Relaxed point defects in NaHf2AgAu2O6 (C2/m)

Each is one defect in a periodic cell, named by the atoms that it adds and removes. Nearby atoms may have rearranged, and its site needn't be the most stable one. Unless it was free, the lattice is the bulk crystal's, which may come from another functional.

One O vacancy (Ag5Au10Hf10Na5O29, charge +2), loosely relaxed in r2SCAN:
59
Lattice="0 -9.848 0 7.7116 0 -6.3494 6.5674 -4.924 6.1539" pbc="T T T"
O 6.964 -4.924 -5.296
O 6.614 -7.973 -5.242
O 6.608 -1.877 -5.24
Au 9.571 -6.892 -3.271
Au 9.567 -2.957 -3.272
Au 6.666 -8.029 -3.201
Ag 6.624 -4.928 -3.212
Au 6.665 -1.825 -3.198
Ag 10.335 -9.845 -3.129
O 12.505 -11.725 -1.289
O 12.513 -7.964 -1.292
O 9.657 -3.02 -1.25
O 6.732 -11.706 -1.157
O 9.291 -9.846 -1.19
O 6.741 -7.986 -1.16
O 9.651 -6.829 -1.249
O 3.961 -6.573 -1.182
O 12.119 -4.922 -1.19
O 3.966 -3.27 -1.182
O 6.461 -4.921 -1.105
O 3.35 -9.846 -0.828
Hf 2.915 -7.965 -0.294
Na 8.603 -4.924 -0.25
Hf 2.916 -1.879 -0.296
Hf 14.232 -11.458 -0.195
Hf 8.552 -11.433 -0.169
Hf 8.554 -8.262 -0.155
Hf 14.232 -8.235 -0.187
Hf 11.394 -13.166 -0.123
Na 11.391 -9.849 -0.072
Hf 11.394 -6.529 -0.134
Hf 5.788 -6.508 -0.029
Hf 5.786 -3.339 -0.018
Na 5.648 -9.848 0.06
Na 2.851 -4.924 0.313
O 10.319 -11.702 0.927
O 7.827 -9.85 0.932
O 10.326 -7.993 0.927
O 10.65 -4.924 0.904
O 4.555 -11.764 0.976
O 4.556 -7.932 0.972
O 1.774 -6.93 1.045
O 7.537 -6.768 0.985
O 5.04 -4.926 1.045
O 7.544 -3.081 0.982
O 1.778 -2.919 1.045
Au 10.428 -11.573 2.936
Au 10.424 -8.121 2.936
Au 7.581 -12.983 3.009
Au 4.737 -11.715 3.019
Au 4.736 -7.97 3.015
Au 7.584 -6.705 3.013
Ag 10.089 -4.919 3.014
Ag 7.669 -9.845 3.057
Ag 4.793 -4.923 3.116
O 7.592 -12.936 5.046
O 7.592 -6.759 5.048
O 7.358 -9.846 5.171
Na 6.506 -4.922 6.023

One O vacancy (Ag5Au10Hf10Na5O29, charge +1, atomic moments summing to 0.5 μB), relaxed in r2SCAN:
59
Lattice="0 -9.848 0 7.7116 0 -6.3494 6.5674 -4.924 6.1539" pbc="T T T"
O 6.962 -4.925 -5.316
O 6.633 -7.97 -5.241
O 6.628 -1.876 -5.24
Ag 9.968 -9.845 -3.537
Au 9.564 -6.798 -3.259
Au 9.565 -3.046 -3.261
Au 6.688 -8.026 -3.206
Ag 6.629 -4.927 -3.226
Au 6.688 -1.825 -3.204
O 12.485 -11.719 -1.261
O 12.491 -7.972 -1.263
O 6.756 -11.707 -1.167
O 9.306 -9.846 -1.244
O 6.765 -7.981 -1.17
O 9.659 -6.794 -1.23
O 12.142 -4.921 -1.164
O 9.667 -3.047 -1.233
O 3.931 -6.689 -1.139
O 6.452 -4.921 -1.114
O 3.938 -3.156 -1.143
O 3.416 -9.845 -0.879
Hf 14.244 -11.454 -0.215
Hf 8.582 -11.425 -0.193
Na 11.404 -9.847 -0.171
Hf 8.583 -8.269 -0.184
Hf 14.242 -8.24 -0.203
Na 8.598 -4.922 -0.217
Na 14.243 -4.923 -0.223
Hf 11.406 -13.164 -0.107
Hf 2.901 -8.054 -0.127
Hf 11.405 -6.529 -0.117
Hf 2.901 -1.789 -0.141
Na 5.682 -9.847 0.039
Hf 5.783 -6.52 -0.034
Hf 5.782 -3.326 -0.026
Na 2.859 -4.922 0.188
O 10.329 -11.69 0.94
O 7.854 -9.848 0.91
O 10.337 -8.005 0.935
O 10.66 -4.924 0.926
O 7.54 -12.909 0.985
O 4.62 -11.75 1.008
O 4.629 -7.949 1.006
O 7.534 -6.787 0.988
O 5.031 -4.924 1.021
O 1.77 -6.807 1.054
O 1.773 -3.034 1.052
Au 7.578 -12.987 3.025
Au 10.413 -11.616 2.965
Ag 7.657 -9.845 3.022
Au 10.413 -8.087 2.961
Au 7.582 -6.708 3.026
Ag 10.118 -4.924 3.029
Au 4.696 -11.667 3.052
Au 4.688 -8.031 3.051
Ag 4.784 -4.926 3.115
O 7.625 -12.947 5.076
O 7.323 -9.846 5.119
O 7.622 -6.753 5.074

One Ag vacancy (Ag4Au10Hf10Na5O30, charge -1), loosely relaxed in r2SCAN:
59
Lattice="0 -9.848 0 7.7116 0 -6.3494 6.5674 -4.924 6.1539" pbc="T T T"
Hf 7.697 -6.497 -6.308
Hf 7.697 -3.35 -6.298
O 6.645 -8.014 -5.254
O 6.983 -4.925 -5.313
O 6.637 -1.836 -5.252
Au 9.583 -6.749 -3.258
Au 9.587 -3.092 -3.261
Ag 9.569 -9.845 -3.248
Au 6.713 -8.071 -3.218
Au 6.714 -1.775 -3.215
Ag 3.868 -0.004 -3.182
O 12.503 -7.988 -1.251
O 6.78 -11.681 -1.179
O 12.495 -11.707 -1.246
O 6.789 -8.011 -1.181
O 9.647 -6.799 -1.223
O 12.146 -4.922 -1.211
O 9.656 -3.046 -1.226
O 3.594 -9.846 -1.086
O 9.325 -9.845 -1.146
O 3.922 -6.787 -1.144
O 6.443 -4.922 -1.118
O 3.928 -3.059 -1.146
Hf 11.431 -6.54 -0.163
Na 8.554 -4.923 -0.202
Hf 11.431 -13.157 -0.147
Hf 8.562 -11.463 -0.13
Na 11.439 -9.848 -0.074
Hf 8.562 -8.233 -0.115
Hf 5.729 -6.499 -0.134
Hf 5.728 -3.349 -0.124
Na 5.707 -9.849 -0.049
Hf 2.855 -8.234 -0.036
Na 2.858 -4.924 -0.046
Hf 2.857 -1.614 -0.047
O 10.336 -11.728 0.948
O 7.846 -9.85 0.932
O 10.346 -7.972 0.945
O 10.67 -4.927 0.869
O 4.632 -11.72 1.02
O 2.12 -9.85 1.003
O 4.639 -7.977 1.016
O 7.49 -6.784 0.973
O 4.945 -4.925 0.96
O 7.496 -3.064 0.969
O 1.786 -6.786 1.061
O 1.793 -3.063 1.059
Au 7.564 -12.965 3.014
Au 10.403 -11.686 2.981
Ag 7.605 -9.846 3.028
Au 10.406 -8.018 2.978
Au 7.568 -6.734 3.018
Ag 4.666 -4.923 3.04
Au 4.719 -11.662 3.058
Au 4.712 -8.033 3.053
O 7.647 -12.899 5.052
O 7.335 -9.846 5.109
O 7.641 -6.794 5.055
Na 6.574 -4.925 6.121

One Hf vacancy (Ag5Au10Hf9Na5O30, charge -4), relaxed in r2SCAN:
59
Lattice="0 -9.848 0 7.7116 0 -6.3494 6.5674 -4.924 6.1539" pbc="T T T"
Hf 7.708 -3.377 -6.346
O 6.638 -1.694 -5.278
O 6.856 -4.626 -5.182
O 6.432 -8.26 -5.102
Ag 9.63 -9.842 -3.247
Au 6.661 -8.159 -3.15
Au 9.677 -6.765 -3.215
Au 3.864 -6.72 -3.18
Ag 6.664 -4.897 -3.198
Au 9.506 -3.13 -3.246
Au 6.689 -1.717 -3.249
O 12.134 -11.747 -1.374
O 12.469 -7.946 -1.274
O 6.736 -11.693 -1.202
O 9.299 -9.854 -1.162
O 9.604 -6.806 -1.174
O 12.107 -4.928 -1.224
O 3.902 -3.102 -1.151
O 9.508 -3.144 -1.202
O 3.709 -9.885 -1.064
O 6.822 -7.995 -1.122
O 3.985 -6.771 -1.145
O 6.445 -4.957 -1.121
Hf 8.562 -11.498 -0.174
Na 11.555 -9.914 -0.195
Na 8.55 -4.945 -0.16
Hf 11.479 -13.113 -0.145
Hf 8.595 -8.251 -0.079
Hf 2.798 -8.188 -0.053
Hf 11.44 -6.503 -0.13
Hf 5.68 -3.327 -0.114
Hf 2.834 -1.579 -0.083
Na 5.725 -9.87 -0.047
Hf 5.715 -6.573 -0.04
Na 2.721 -4.988 -0.003
O 10.286 -11.701 0.94
O 7.829 -9.884 0.916
O 10.381 -8.033 0.943
O 10.564 -4.964 0.857
O 7.458 -3.071 0.918
O 4.665 -11.73 0.972
O 2.172 -9.853 1.021
O 4.771 -8.066 0.996
O 7.536 -6.769 1
O 4.979 -4.931 0.96
O 1.812 -3.021 1.068
O 2.142 -6.821 1.173
Au 7.617 -13.069 2.946
Ag 10.423 -14.764 2.974
Au 4.603 -11.686 3.013
Ag 7.611 -9.813 2.993
Au 4.772 -8.054 3.039
Au 10.422 -8.088 2.973
Au 7.589 -6.635 3.048
Ag 4.66 -4.922 3.045
O 7.848 -13.164 4.898
O 7.429 -9.528 4.976
O 7.627 -6.608 5.078
Na 6.568 -14.607 6.147

One Au vacancy (Ag5Au9Hf10Na5O30, charge -1), relaxed in r2SCAN:
59
Lattice="0 -9.848 0 7.7116 0 -6.3494 6.5674 -4.924 6.1539" pbc="T T T"
Na 7.704 -9.844 -6.264
Hf 7.671 -6.581 -6.313
O 6.651 -7.985 -5.327
O 6.983 -4.927 -5.298
O 6.625 -1.893 -5.247
Au 9.557 -6.738 -3.261
Au 9.578 -3.118 -3.26
Ag 9.75 -9.869 -3.217
Au 3.876 -6.735 -3.171
Ag 6.707 -4.909 -3.216
Au 6.711 -1.869 -3.214
O 12.46 -11.64 -1.282
O 12.492 -7.989 -1.259
O 9.315 -9.849 -1.156
O 9.638 -6.791 -1.231
O 12.153 -4.937 -1.196
O 9.664 -3.049 -1.228
O 6.795 -1.888 -1.181
O 3.556 -9.846 -1.104
O 6.78 -7.984 -1.111
O 3.919 -6.779 -1.138
O 6.441 -4.925 -1.133
O 3.932 -3.07 -1.132
Na 5.721 -9.842 -0.168
Hf 8.504 -8.227 -0.158
Na 8.584 -4.907 -0.162
Hf 11.489 -13.15 -0.118
Hf 8.584 -11.467 -0.135
Na 11.408 -9.831 -0.117
Hf 5.753 -6.585 -0.128
Hf 11.406 -6.541 -0.145
Hf 5.712 -3.332 -0.051
Hf 2.857 -8.227 -0.036
Na 2.858 -4.937 -0.043
Hf 2.857 -1.61 -0.047
O 7.839 -9.861 0.916
O 10.331 -7.974 0.948
O 10.677 -4.923 0.879
O 4.652 -11.683 0.999
O 10.353 -11.713 0.952
O 2.157 -9.849 1.022
O 4.644 -7.994 1.012
O 7.527 -6.72 1.004
O 4.995 -4.93 0.975
O 1.788 -3.071 1.046
O 7.507 -3.073 0.981
O 1.789 -6.779 1.056
Ag 10.239 -4.941 2.939
Au 7.574 -12.973 3.02
Au 4.707 -11.599 3.041
Ag 7.556 -9.845 3.006
Au 10.415 -8.044 2.979
Au 7.58 -6.676 3.031
Au 4.706 -8.051 3.05
Ag 4.723 -4.926 3.063
O 7.644 -12.913 5.059
O 7.286 -9.849 5.094
O 7.623 -6.757 5.074
Hf 6.568 -8.257 6.133

One interstitial O atom (Ag5Au10Hf10Na5O31, charge -2), loosely relaxed in r2SCAN:
61
Lattice="0 -9.848 0 7.7116 0 -6.3494 6.5674 -4.924 6.1539" pbc="T T T"
Hf 7.75 -6.532 -6.276
Hf 7.749 -3.316 -6.262
O 6.665 -8.015 -5.231
O 7.008 -4.926 -5.219
O 6.659 -1.831 -5.232
Ag 9.624 -9.848 -3.299
Au 6.727 -8.011 -3.171
Au 3.958 -6.814 -3.207
Au 9.578 -6.703 -3.228
Au 9.573 -3.143 -3.227
Au 3.954 -3.031 -3.21
Au 6.732 -1.831 -3.174
Ag 4.066 -9.85 -3.118
Ag 6.608 -4.923 -3.142
O 12.155 -4.919 -1.259
O 12.526 -11.696 -1.206
O 9.406 -9.843 -1.217
O 12.532 -8 -1.207
O 4.027 -6.912 -1.178
O 9.659 -6.699 -1.198
O 9.665 -3.141 -1.198
O 4.024 -2.939 -1.18
O 3.621 -9.847 -1.067
O 6.787 -7.905 -1.145
O 6.392 -4.917 -1.079
O 6.78 -1.932 -1.147
Na 2.908 -4.923 -1.006
Hf 11.451 -13.172 -0.163
Hf 8.58 -11.459 -0.223
Hf 8.579 -8.231 -0.212
Hf 11.452 -6.521 -0.18
Na 5.751 -9.845 -0.12
Na 11.448 -9.847 -0.075
Hf 2.919 -8.207 -0.037
Hf 2.918 -1.64 -0.04
Hf 5.733 -6.379 0.219
Hf 5.734 -3.458 0.217
Na 8.51 -4.924 0.413
O 4.268 -4.92 0.655
O 7.89 -9.847 0.838
O 10.388 -11.717 0.905
O 10.396 -7.976 0.902
O 10.777 -4.926 0.931
O 2.149 -9.847 0.977
O 7.581 -12.627 1.068
O 4.649 -11.68 1.086
O 4.652 -8.009 1.086
O 7.577 -7.065 1.077
O 1.777 -6.846 1.107
O 1.785 -3.006 1.108
O 6.441 -4.923 1.492
Ag 7.242 -9.84 2.904
Ag 4.318 -4.916 2.867
Au 7.655 -12.775 3.075
Au 4.727 -11.637 3.111
Au 4.72 -8.056 3.111
Au 7.652 -6.913 3.084
O 7.67 -12.872 5.1
O 7.226 -9.845 5.113
O 7.665 -6.821 5.108
Na 6.611 -4.921 6.087

One interstitial O atom (Ag5Au10Hf10Na5O31, charge -1, atomic moments summing to 0.9 μB), loosely relaxed in r2SCAN:
61
Lattice="0 -9.848 0 7.7116 0 -6.3494 6.5674 -4.924 6.1539" pbc="T T T"
Hf 7.752 -6.529 -6.27
Hf 7.752 -3.315 -6.259
O 6.675 -8.015 -5.221
O 7.027 -4.923 -5.206
O 6.668 -1.831 -5.222
Ag 9.576 -9.852 -3.285
Au 6.738 -8.022 -3.164
Au 3.978 -6.812 -3.198
Au 9.574 -6.73 -3.221
Au 9.569 -3.121 -3.22
Au 3.973 -3.031 -3.201
Au 6.742 -1.824 -3.166
Ag 3.942 -9.849 -3.137
Ag 6.698 -4.922 -3.108
O 12.533 -11.7 -1.2
O 9.372 -9.845 -1.197
O 12.541 -7.99 -1.204
O 4.05 -6.908 -1.166
O 9.666 -6.729 -1.194
O 12.146 -4.918 -1.248
O 9.669 -3.115 -1.192
O 4.048 -2.944 -1.168
O 3.61 -9.847 -1.065
O 6.799 -7.91 -1.129
O 6.792 -1.931 -1.13
Na 2.888 -4.924 -1.045
O 6.473 -4.919 -1.013
Hf 8.593 -11.458 -0.175
Hf 8.592 -8.235 -0.164
Hf 11.463 -6.518 -0.165
Hf 11.463 -13.174 -0.148
Na 5.746 -9.843 -0.147
Na 11.456 -9.843 -0.097
Hf 2.912 -8.216 -0.023
Hf 2.914 -1.631 -0.027
Na 8.569 -4.925 0.122
Hf 5.734 -6.442 0.151
Hf 5.737 -3.399 0.152
O 4.299 -4.913 0.615
O 10.391 -11.708 0.921
O 7.865 -9.848 0.877
O 10.398 -7.982 0.918
O 10.762 -4.925 0.931
O 7.599 -12.772 1.039
O 2.151 -9.848 0.992
O 7.6 -6.919 1.042
O 4.66 -11.688 1.09
O 4.662 -8.004 1.089
O 1.791 -6.838 1.111
O 1.797 -3.011 1.112
O 6.151 -4.939 1.62
Ag 7.228 -9.836 2.929
Ag 4.193 -4.915 2.863
Au 7.68 -12.829 3.061
Au 4.738 -11.645 3.119
Au 4.731 -8.05 3.117
Au 7.684 -6.849 3.065
O 7.693 -12.849 5.089
O 7.215 -9.844 5.108
O 7.69 -6.84 5.093
Na 6.615 -4.921 6.055

One interstitial Na atom (Ag5Au10Hf10Na6O30, charge +1), relaxed in r2SCAN:
61
Lattice="0 -9.848 0 7.7116 0 -6.3494 6.5674 -4.924 6.1539" pbc="T T T"
Hf 7.708 -6.559 -6.347
Hf 7.707 -3.332 -6.333
Na 7.725 -9.874 -6.2
O 7.023 -4.947 -5.277
O 6.639 -8.002 -5.241
O 6.632 -1.886 -5.242
Ag 9.618 -9.874 -3.216
Au 6.727 -8.072 -3.205
Au 3.961 -6.872 -3.204
Au 9.493 -6.877 -3.199
Ag 6.716 -4.946 -3.206
Au 3.959 -3.009 -3.211
Au 9.491 -3.019 -3.206
Au 6.729 -1.821 -3.206
Na 2.803 -4.937 -1.554
O 12.504 -8.011 -1.252
O 12.499 -11.729 -1.25
O 6.823 -7.999 -1.169
O 3.971 -6.846 -1.158
O 9.633 -6.816 -1.192
O 12.222 -4.942 -1.181
O 9.645 -3.069 -1.197
O 3.983 -3.033 -1.165
O 6.817 -1.892 -1.17
O 3.581 -9.866 -1.089
O 9.33 -9.865 -1.122
O 6.425 -4.942 -1.132
Na 5.737 -9.869 -0.254
Hf 11.438 -13.191 -0.163
Hf 11.437 -6.546 -0.181
Hf 8.583 -11.469 -0.088
Na 11.444 -9.869 -0.135
Hf 8.582 -8.266 -0.069
Hf 5.743 -6.558 -0.076
Na 8.579 -4.943 -0.148
Hf 5.745 -3.329 -0.061
Hf 2.87 -8.264 -0.021
Hf 2.87 -1.625 -0.037
O 10.379 -11.739 0.941
O 7.796 -9.871 0.927
O 10.389 -8 0.937
O 10.685 -4.947 0.867
O 4.629 -11.767 1.037
O 2.159 -9.871 1.03
O 4.638 -7.974 1.034
O 7.515 -6.799 0.998
O 5.08 -4.946 1.022
O 7.523 -3.087 0.995
O 1.755 -6.859 1.105
O 1.767 -3.041 1.097
Na 2.928 -4.952 1.471
Ag 6.967 -9.866 2.897
Au 7.626 -12.944 3.026
Au 7.625 -6.791 3.029
Ag 10.368 -4.941 2.957
Au 4.685 -11.724 3.069
Au 4.679 -8.021 3.066
Ag 5.318 -4.943 3.193
O 7.676 -12.897 5.058
O 7.227 -9.866 5.073
O 7.665 -6.833 5.062

One interstitial Ag atom (Ag6Au10Hf10Na5O30, charge +1), relaxed in r2SCAN:
61
Lattice="0 -9.848 0 7.7116 0 -6.3494 6.5674 -4.924 6.1539" pbc="T T T"
Na 7.728 -9.853 -5.927
O 6.644 -7.957 -5.252
O 7.014 -4.925 -5.335
O 6.635 -1.895 -5.251
Ag 9.687 -9.846 -3.258
Au 9.47 -6.851 -3.253
Au 9.473 -2.999 -3.259
Ag 3.924 -9.845 -3.192
Au 6.709 -8.036 -3.217
Au 3.924 -6.72 -3.214
Ag 6.721 -4.925 -3.241
Au 3.919 -3.12 -3.213
Au 6.712 -1.811 -3.217
O 12.528 -11.739 -1.285
O 12.532 -7.957 -1.288
O 6.805 -11.687 -1.19
O 9.341 -9.84 -1.195
O 6.813 -8.003 -1.188
O 3.991 -6.801 -1.178
O 9.651 -6.791 -1.233
O 12.212 -4.922 -1.188
O 9.661 -3.056 -1.239
O 3.997 -3.038 -1.179
O 3.626 -9.844 -1.103
O 6.501 -4.918 -1.14
Na 2.908 -4.919 -0.417
Hf 11.443 -13.159 -0.165
Hf 8.602 -11.446 -0.16
Na 11.454 -9.847 -0.178
Hf 11.443 -6.535 -0.183
Na 5.742 -9.845 -0.063
Hf 2.91 -8.233 -0.059
Hf 8.599 -8.245 -0.134
Hf 5.759 -6.529 -0.107
Na 8.601 -4.922 -0.14
Hf 5.758 -3.313 -0.091
Hf 2.909 -1.609 -0.069
O 7.555 -12.896 0.949
O 10.384 -11.687 0.909
O 7.871 -9.851 0.909
O 10.391 -8.003 0.911
O 4.986 -4.922 0.914
O 10.705 -4.925 0.864
O 4.67 -11.734 1.009
O 2.202 -9.847 1.002
O 4.675 -7.955 1.005
O 7.544 -6.794 0.957
O 1.763 -6.849 1.062
O 1.772 -3.002 1.056
Ag 3.552 -4.928 2.585
Au 7.741 -12.829 2.966
Au 4.747 -11.722 3.037
Ag 7.58 -9.845 2.983
Au 4.741 -7.972 3.034
Au 7.733 -6.854 2.975
Ag 6.006 -4.912 3.568
O 7.733 -12.84 5.001
O 7.719 -6.843 5.01
O 7.303 -9.845 5.066
Hf 6.585 -11.458 6.121
Hf 6.584 -8.237 6.131

One interstitial Hf atom (Ag5Au10Hf11Na5O30, charge +4), relaxed in r2SCAN:
61
Lattice="0 -9.848 0 7.7116 0 -6.3494 6.5674 -4.924 6.1539" pbc="T T T"
Na 7.724 -9.855 -6.147
O 6.662 -7.985 -5.251
O 7.041 -4.934 -5.257
O 6.656 -1.875 -5.251
Ag 3.943 -9.851 -3.156
Ag 9.544 -9.858 -3.205
Au 6.744 -8.056 -3.221
Au 3.947 -6.879 -3.228
Ag 6.712 -4.933 -3.165
Au 3.944 -2.976 -3.234
Au 6.748 -1.807 -3.22
Au 9.423 -6.82 -3.138
Au 9.433 -3.047 -3.145
Na 2.828 -4.925 -1.515
O 12.477 -11.715 -1.254
O 12.485 -7.996 -1.254
O 12.091 -4.928 -1.271
O 6.806 -11.712 -1.182
O 6.81 -8.001 -1.181
O 3.979 -6.898 -1.199
O 9.579 -6.791 -1.156
O 9.59 -3.063 -1.161
O 3.991 -2.956 -1.206
O 3.628 -9.852 -1.053
O 9.262 -9.849 -1.118
O 6.437 -4.93 -1.043
Hf 14.208 -11.449 -0.239
Na 5.742 -9.858 -0.169
Hf 14.21 -8.262 -0.224
Hf 5.748 -6.604 -0.151
Hf 11.42 -6.528 -0.163
Hf 11.42 -13.182 -0.148
Na 11.401 -9.854 -0.133
Hf 5.75 -3.258 -0.141
Hf 2.903 -1.589 -0.053
Hf 8.564 -11.445 -0.036
Hf 2.9 -8.272 -0.041
Hf 8.561 -8.262 -0.02
Na 8.553 -4.929 0.047
O 10.37 -11.72 0.928
O 10.378 -7.991 0.923
O 4.697 -4.93 0.913
O 10.736 -4.933 0.906
O 7.441 -12.896 1.045
O 7.759 -9.856 0.957
O 7.433 -6.811 1.048
O 4.6 -11.822 1.061
O 2.173 -9.857 1.053
O 4.602 -7.882 1.062
O 1.935 -6.499 1.105
O 1.941 -3.374 1.1
Hf 2.993 -4.938 1.815
Ag 7.037 -9.856 2.915
Au 7.63 -12.882 3.074
Au 4.676 -11.765 3.072
Au 4.668 -7.934 3.073
Au 7.631 -6.829 3.076
Ag 5.61 -4.937 3.31
O 7.166 -9.852 5.026
O 7.695 -12.854 5.139
O 7.691 -6.857 5.14

One interstitial Hf atom (Ag5Au10Hf11Na5O30, charge +3, atomic moments summing to 0.7 μB), relaxed in r2SCAN:
61
Lattice="0 -9.848 0 7.7116 0 -6.3494 6.5674 -4.924 6.1539" pbc="T T T"
Na 7.72 -9.855 -6.145
O 7.085 -4.933 -5.26
O 6.672 -7.954 -5.231
O 6.664 -1.903 -5.229
Ag 3.871 -9.851 -3.156
Ag 9.588 -9.858 -3.19
Au 6.768 -8.031 -3.204
Au 3.97 -6.894 -3.205
Ag 6.798 -4.928 -3.159
Au 3.969 -2.964 -3.211
Au 6.768 -1.824 -3.203
Au 9.49 -6.795 -3.13
Au 9.493 -3.066 -3.139
Na 2.767 -4.929 -1.712
O 6.82 -11.712 -1.164
O 12.459 -11.698 -1.239
O 6.826 -7.999 -1.164
O 12.462 -8.008 -1.24
O 3.975 -6.877 -1.175
O 3.982 -2.979 -1.181
O 3.626 -9.854 -1.057
O 9.295 -9.85 -1.098
O 9.605 -6.778 -1.118
O 6.444 -4.93 -1.051
O 12.223 -4.928 -1.129
O 9.62 -3.071 -1.129
Na 5.753 -9.854 -0.191
Hf 14.211 -8.253 -0.244
Hf 11.432 -13.188 -0.125
Na 11.417 -9.86 -0.079
Hf 5.759 -6.599 -0.137
Hf 11.429 -6.52 -0.137
Hf 5.758 -3.264 -0.127
Hf 2.89 -1.589 -0.051
Hf 8.586 -11.449 -0.029
Hf 2.89 -8.274 -0.04
Hf 8.585 -8.258 -0.013
Na 8.563 -4.928 0.01
O 10.7 -4.931 0.925
O 7.452 -12.903 1.044
O 10.384 -11.715 0.959
O 7.785 -9.856 0.965
O 10.396 -8.004 0.954
O 7.444 -6.807 1.049
O 4.794 -4.934 0.951
O 4.595 -11.818 1.061
O 2.177 -9.857 1.053
O 4.605 -7.9 1.058
O 1.884 -6.612 1.092
O 1.885 -3.257 1.09
Hf 2.913 -4.936 1.497
Ag 6.863 -9.854 2.876
Au 7.59 -12.927 3.073
Au 4.651 -11.738 3.083
Au 4.648 -7.97 3.081
Au 7.592 -6.785 3.077
Ag 5.378 -4.938 3.236
O 7.188 -9.849 5.025
O 7.681 -12.883 5.123
O 7.672 -6.823 5.128
Hf 6.504 -11.455 6.093

One interstitial Au atom (Ag5Au11Hf10Na5O30, charge +1), relaxed in r2SCAN:
61
Lattice="0 -9.848 0 7.7116 0 -6.3494 6.5674 -4.924 6.1539" pbc="T T T"
Na 7.667 -9.851 -5.972
O 6.957 -4.925 -5.324
O 6.579 -7.951 -5.238
O 6.572 -1.899 -5.237
Ag 9.58 -9.845 -3.24
Au 6.67 -8.031 -3.211
Au 9.418 -6.836 -3.235
Ag 6.639 -4.927 -3.236
Au 9.415 -3.012 -3.239
Au 6.671 -1.821 -3.211
O 12.457 -11.737 -1.276
O 12.461 -7.957 -1.279
O 6.763 -11.69 -1.185
O 9.281 -9.843 -1.174
O 6.771 -8.007 -1.184
O 3.936 -6.829 -1.175
O 9.594 -6.79 -1.218
O 9.601 -3.062 -1.222
O 3.944 -3.014 -1.174
O 3.543 -9.844 -1.09
O 6.427 -4.921 -1.132
O 12.208 -4.922 -1.11
Na 2.855 -4.921 -0.628
Hf 11.387 -13.17 -0.155
Hf 14.227 -11.461 -0.224
Na 11.405 -9.847 -0.192
Hf 14.226 -8.234 -0.216
Hf 11.388 -6.525 -0.17
Hf 8.553 -11.449 -0.129
Na 5.688 -9.847 -0.122
Hf 8.551 -8.246 -0.105
Hf 5.709 -6.555 -0.119
Na 8.538 -4.923 -0.145
Hf 5.708 -3.292 -0.099
Hf 2.842 -8.237 -0.031
Hf 2.842 -1.606 -0.043
O 10.331 -11.685 0.922
O 7.795 -9.852 0.915
O 10.338 -8.008 0.925
O 4.94 -4.926 0.905
O 10.616 -4.925 0.875
O 4.62 -11.729 1.011
O 2.139 -9.848 1.031
O 4.628 -7.964 1.007
O 7.483 -6.789 0.963
O 7.491 -3.055 0.961
O 1.66 -6.902 1.085
O 1.665 -2.943 1.083
Au 3.407 -4.917 2.368
Au 10.437 -11.665 2.947
Au 10.432 -8.025 2.948
Au 7.668 -12.857 2.982
Au 4.696 -11.709 3.043
Ag 7.381 -9.849 2.968
Au 4.692 -7.988 3.039
Au 7.664 -6.835 2.985
Ag 10.348 -4.922 2.965
Ag 5.834 -4.923 3.496
O 7.671 -12.846 5.013
O 7.662 -6.844 5.015
O 7.224 -9.846 5.068

O in place of one Na atom (Ag5Au10Hf10Na4O31, charge -1), loosely relaxed in r2SCAN:
60
Lattice="0 -9.848 0 7.7116 0 -6.3494 6.5674 -4.924 6.1539" pbc="T T T"
O 7.02 -4.927 -5.335
O 6.595 -7.77 -5.125
O 6.598 -2.078 -5.127
Ag 9.599 -9.856 -3.203
Au 9.572 -6.775 -3.217
Au 3.89 -6.723 -3.159
Ag 6.761 -4.93 -3.245
Au 3.887 -3.131 -3.153
Au 9.569 -3.089 -3.222
Au 6.708 -7.99 -3.141
Au 6.715 -1.878 -3.141
O 11.607 -4.925 -1.524
O 12.523 -11.781 -1.266
O 12.527 -7.921 -1.27
O 9.667 -6.849 -1.18
O 9.669 -3.02 -1.185
O 6.809 -11.662 -1.12
O 3.596 -9.852 -1.072
O 9.326 -9.852 -1.12
O 6.818 -8.056 -1.123
O 3.951 -6.807 -1.131
O 6.507 -4.928 -1.145
O 3.963 -3.054 -1.127
O 12.826 -4.933 -0.64
Na 11.472 -9.852 -0.171
Na 2.859 -4.929 -0.162
Na 8.613 -4.932 -0.181
Hf 11.484 -13.171 -0.077
Hf 8.605 -11.469 -0.082
Hf 8.603 -8.242 -0.06
Hf 5.744 -6.554 -0.13
Hf 11.483 -6.54 -0.081
Hf 5.746 -3.312 -0.101
Na 5.726 -9.858 -0.018
Hf 2.85 -8.26 0.001
Hf 0.027 -6.572 -0.003
Hf 0.026 -3.284 0.001
Hf 2.852 -1.601 -0.014
O 4.972 -4.938 0.858
O 10.647 -4.932 0.899
O 4.677 -11.737 1.02
O 10.394 -11.707 0.962
O 7.868 -9.859 0.972
O 4.684 -7.972 1.014
O 10.402 -8.005 0.967
O 7.515 -6.76 0.973
O 7.527 -3.103 0.975
O 2.261 -9.858 1.096
O 1.798 -6.796 1.091
O 1.803 -3.065 1.087
Ag 4.312 -4.932 2.794
Au 7.631 -12.946 3.009
Ag 7.585 -9.852 3.045
Au 4.748 -7.99 3.049
Au 7.629 -6.751 3.006
Ag 10.362 -4.929 2.988
Au 4.754 -11.712 3.054
O 7.751 -12.818 5.022
O 7.747 -6.888 5.019
O 7.296 -9.852 5.112
